Relaxed surfaces of MoSi (P4/nmm)

Miller indices refer to the conventional cell with roughly a = 3.2 Å, c = 5.5 Å. A slab's termination, or an adsorbate's site, needn't be the most stable one. Unless it was free, the lattice is the bulk crystal's, which may come from another functional.

A (001) slab (6 Mo and 6 Si atoms), relaxed in r2SCAN:
12
Lattice="3.181 0 0 0 3.181 0 0 0 29.7122" pbc="T T F"
Si 2.386 2.386 7.421
Mo 0.795 0.795 8.478
Mo 2.386 2.386 10.156
Si 0.795 0.795 11.414
Si 2.386 2.386 12.798
Mo 0.795 0.795 14.044
Mo 2.386 2.386 15.668
Si 0.795 0.795 16.914
Si 2.386 2.386 18.298
Mo 0.795 0.795 19.557
Mo 2.386 2.386 21.234
Si 0.795 0.795 22.291

A (110) slab (14 Mo and 14 Si atoms), relaxed in r2SCAN:
28
Lattice="4.4986 0 0 0 5.5029 0 0 0 28.0757" pbc="T T F"
Si 0 2.059 7.236
Si 2.249 3.444 7.236
Mo 2.249 0.734 7.4
Mo 0 4.769 7.4
Mo 0 0.808 9.548
Si 2.249 2.092 9.525
Si 0 3.411 9.525
Mo 2.249 4.695 9.548
Mo 2.249 0.821 11.778
Si 0 2.065 11.805
Si 2.249 3.437 11.805
Mo 0 4.682 11.778
Mo 0 0.821 14.038
Si 2.249 2.059 14.038
Si 0 3.443 14.038
Mo 2.249 4.681 14.038
Mo 2.249 0.821 16.298
Si 0 2.065 16.27
Si 2.249 3.437 16.27
Mo 0 4.682 16.298
Mo 0 0.808 18.527
Mo 2.249 4.695 18.527
Si 2.249 2.092 18.551
Si 0 3.411 18.551
Mo 2.249 0.734 20.675
Mo 0 4.769 20.675
Si 0 2.059 20.84
Si 2.249 3.444 20.84

A (103) slab (14 Mo and 14 Si atoms), relaxed in r2SCAN:
28
Lattice="3.181 0 0 0 11.0158 0 0 0 25.3054" pbc="T T F"
Si 0.795 1.216 7.418
Mo 2.386 3.088 7.648
Mo 0.795 5.122 8.288
Si 2.386 7.123 8.562
Si 0.795 9.298 8.871
Mo 2.386 0.273 9.138
Mo 0.795 2.465 9.785
Si 2.386 4.467 10.125
Si 0.795 6.522 10.479
Mo 2.386 8.523 10.697
Mo 0.795 10.74 11.326
Si 2.386 1.704 11.667
Si 0.795 3.765 12.102
Mo 2.386 5.765 12.372
Mo 0.795 7.986 12.933
Si 2.386 9.986 13.203
Si 0.795 1.031 13.639
Mo 2.386 3.011 13.979
Mo 0.795 5.228 14.608
Si 2.386 7.229 14.827
Si 0.795 9.285 15.18
Mo 2.386 0.27 15.52
Mo 0.795 2.463 16.168
Si 2.386 4.453 16.434
Si 0.795 6.628 16.744
Mo 2.386 8.63 17.017
Mo 0.795 10.663 17.657
Si 2.386 1.52 17.887
